Relaxed structures from a DFT study of a regular Zn-O bond near the interface of amorphous HfO2 on amorphous InGa3Zn2O8

They can include metastable forms and reference structures, such as a clean host or a free molecule. Learned potentials proposed many of the starting structures, and made any amorphous part.

A reaction's end (Ga30H2Hf40In10O160Zn20), relaxed in HSE06:
262
Lattice="11 0 0 0 11 0 0 0 25.96" pbc="T T T"
O 6.207 8.503 0.032
H 6.144 2.992 0.074
Ga 0.852 4.881 0.122
O 0.687 1.389 0.439
Ga 1.75 9.435 0.552
O 4.247 0.039 0.707
O 4.439 5.93 0.735
H 4.263 3.537 0.844
O 10.272 5.883 0.872
O 0.346 8.214 0.879
O 3.368 8.519 0.893
In 9.778 2.448 1.075
Zn 4.557 1.887 1.265
O 7.745 9.964 1.319
O 1.778 5.521 1.635
O 7.124 5.761 1.598
Zn 7.332 0.84 1.665
Zn 7.003 7.9 1.738
O 6.318 2.555 1.914
Zn 5.516 4.622 1.944
In 9.779 9.766 1.859
O 1.02 10.385 1.995
Ga 4.447 9.771 2.107
Ga 1.319 1.276 2.246
Ga 0.441 6.764 2.226
O 8.903 7.713 2.349
O 0.556 3.036 2.44
In 3.389 6.803 2.447
O 9.39 0.853 2.469
O 3.041 1.933 2.482
O 8.893 3.74 2.496
Ga 8.819 5.624 2.505
Zn 2.564 3.834 2.725
O 5.181 8.057 2.847
O 5.705 0.038 3.013
O 1.64 7.824 3.13
O 4.167 4.92 3.362
Zn 7.443 2.984 3.48
O 10.521 5.798 3.518
O 3.302 10.049 3.543
Ga 1.442 9.609 3.762
Zn 3.954 0.855 3.906
Ga 0.104 4.088 3.913
O 10.234 9.577 3.979
O 1.096 0.687 4.164
O 8.104 5.994 4.273
In 10.021 0.768 4.521
In 8.974 7.903 4.496
Ga 6.699 10.598 4.468
O 1.837 4.325 4.59
Ga 5.374 7.834 4.708
O 7.028 8.832 4.701
O 3.437 6.915 4.873
O 7.995 0.854 4.985
O 10.202 2.956 5.048
O 6.539 3.513 5.039
Ga 3.423 5.068 5.162
O 3.609 1.891 5.417
Ga 7.152 5.138 5.542
O 1.536 9.242 5.612
O 5.844 6.394 5.718
O 5.809 0.185 5.981
In 1.815 1.174 6.1
Zn 5.016 2.882 6.191
Ga 2.724 8.009 6.153
O 4.536 8.648 6.369
O 9.665 7.856 6.452
O 10.746 0.28 6.596
Zn 10.946 9.272 6.719
Ga 7.385 1.036 6.769
Ga 10.398 3.378 6.815
O 4.045 4.525 6.834
Ga 4.698 10.332 7.136
O 7.906 5.138 7.25
O 10.502 5.12 7.308
O 0.981 2.601 7.36
Zn 5.632 7.194 7.418
O 2.975 10.918 7.414
O 6.29 2.288 7.569
O 9.048 2.302 7.585
Ga 9.085 6.563 7.622
O 2.033 7.378 7.729
O 8.257 10.732 7.824
Ga 9.855 0.639 8.213
Zn 0.898 5.862 8.293
O 7.373 7.599 8.251
O 5.742 10.352 8.628
In 7.659 3.574 8.677
O 0.392 9.742 8.682
Ga 4.189 4.644 8.776
O 4.531 6.621 8.908
Ga 7.422 9.37 8.873
Ga 2.171 10.278 8.94
Zn 1.762 2.63 9.036
Zn 5.447 1.513 9.19
O 3.753 2.85 9.153
O 10.171 6.859 9.217
Ga 2.835 7.346 9.466
O 5.998 4.605 9.569
O 2.354 5.423 9.608
O 3.435 9.129 9.625
O 1.936 0.743 9.979
O 9.879 0.966 10.041
Ga 10.705 8.641 10.027
O 7.154 2.032 10.1
O 8.936 9.281 10.14
In 6.31 6.609 10.204
O 8.856 4.131 10.441
O 6.419 8.802 10.497
O 1.316 7.78 10.616
Ga 9.543 5.836 10.691
Ga 4.857 9.859 10.68
O 4.809 0.679 10.781
O 1.125 3.112 10.78
Ga 8.288 0.921 11.022
Zn 0.46 0.419 11.131
In 3.295 1.968 11.213
O 8.133 6.821 11.188
Ga 1.844 4.77 11.421
Zn 7.236 3.464 11.56
O 3.542 3.988 11.705
O 10.97 5.293 11.698
Ga 7.949 8.782 11.691
O 5.083 6.643 11.887
O 0.095 9.575 11.865
In 10.275 3.131 12.044
O 7.69 10.667 12.216
O 4.536 9.351 12.399
O 8.358 2.089 12.504
Ga 1.141 8.01 12.501
Ga 4.724 5.028 12.55
O 10.98 1.275 12.814
O 2.122 6.295 12.829
O 2.81 0.92 12.93
O 6.248 4.117 12.988
Zn 5.705 8.033 13.192
O 1.292 3.698 13.337
O 10.605 7.376 13.415
O 7.611 8.223 13.381
Zn 10.411 10.397 13.477
Zn 3.454 10.2 13.624
O 9.726 4.184 13.828
Hf 0.28 5.497 13.881
Hf 7.432 0.786 14.092
Hf 1.551 1.908 14.102
O 2.116 8.595 14.062
O 4.334 5.223 14.402
Zn 8.938 7.422 14.529
O 5.746 2.025 14.722
Hf 3.206 6.912 14.715
O 8.955 10.671 14.726
O 4.953 7.913 14.981
Hf 5.805 4.017 15.055
O 0.59 10.831 15.058
O 8.476 2.117 15.341
O 6.146 10.601 15.259
O 1.701 5.66 15.373
O 3.018 2.387 15.496
O 3.334 10.538 15.53
O 7.402 5.031 15.618
O 10.128 5.917 15.632
O 0.362 2.253 15.731
Hf 9.211 4.04 15.835
Hf 9.966 0.849 16.098
Hf 4.618 0.965 16.099
O 8.003 7.873 16.162
Hf 1.602 9.462 16.168
Hf 6.209 8.842 16.418
O 2.744 7.675 16.606
O 0.035 8.099 16.711
Hf 1.859 2.993 17.137
O 5.46 3.987 17.055
O 0.019 4.125 17.095
Hf 0.726 6.199 17.083
O 10.168 10.376 17.476
O 5.965 1.2 17.58
O 5.546 7.166 17.567
O 8.516 4.278 17.744
Hf 9.176 8.497 17.738
Hf 6.92 5.594 17.82
O 9.575 1.836 17.863
O 3.538 1.897 17.878
O 4.982 9.686 17.905
O 7.532 9.699 17.874
O 2.175 10.104 17.903
O 2.236 4.828 18.012
Hf 3.757 8.053 18.432
O 1.106 1.761 18.526
O 8.298 6.857 18.696
Hf 5.307 2.827 18.786
Hf 10.13 3.654 18.926
O 10.822 5.786 18.932
O 1.734 7.515 18.99
Hf 10.126 0.409 19.233
Hf 6.449 10.949 19.186
Hf 2.725 0.514 19.309
O 6.255 4.681 19.476
O 10.198 8.475 19.548
O 6.969 2.087 19.72
O 3.904 6.417 19.676
Hf 1.827 5.618 19.915
O 4.674 0.944 19.951
O 3.307 9.421 20.077
O 8.399 10.815 20.082
O 0.826 10.803 20.206
O 0.808 3.891 20.315
O 8.969 4.563 20.31
O 9.982 2.068 20.387
O 4.298 3.469 20.473
Hf 9.504 6.568 20.462
Hf 1.051 8.78 20.475
O 6.158 9.796 20.916
O 2.445 1.622 21.124
Hf 7.527 3.396 21.14
Hf 4.737 5.365 21.262
O 0.462 6.834 21.27
O 8.079 7.757 21.324
Hf 0.629 2.26 21.511
O 2.687 5.61 21.754
Hf 8.094 9.714 21.809
Hf 4.395 9.112 21.875
Hf 4.269 2.055 22.036
O 6.644 4.995 22.017
O 5.295 7.245 22.044
O 10.216 9.535 21.988
O 2.32 8.477 22.127
O 6.305 2.159 22.402
O 4.266 0.022 22.543
O 9.166 5.834 22.511
O 8.809 2.858 22.68
O 4.274 3.983 22.963
Hf 7.258 6.758 22.964
O 0.587 3.473 23.084
Hf 1.677 6.813 23.074
O 0.443 0.978 23.241
O 7.193 8.802 23.472
O 8.571 10.994 23.467
Hf 9.797 4.351 23.706
Hf 10.684 10.197 23.755
O 0.419 8.273 23.994
O 4.231 8.982 24.012
O 3.252 1.768 24.085
Hf 7.466 2.029 24.13
O 0.304 5.834 24.443
O 3.139 6.343 24.378
O 5.81 6.003 24.509
Hf 3.988 10.913 24.596
O 6.1 0.344 24.687
Hf 1.325 2.175 24.696
O 8.4 6.767 24.776
O 8.218 3.883 24.862
Hf 4.176 4.482 24.868
O 1.9 10.401 24.968
O 5.833 3.083 25.113
Hf 7.489 9.973 25.162
Hf 10.184 7.391 25.336
Hf 4.617 7.494 25.339
O 2.293 3.894 25.372
O 9.565 9.45 25.376
O 10.712 3.496 25.473
Zn 7.329 5.372 25.694
O 8.314 1.293 25.862
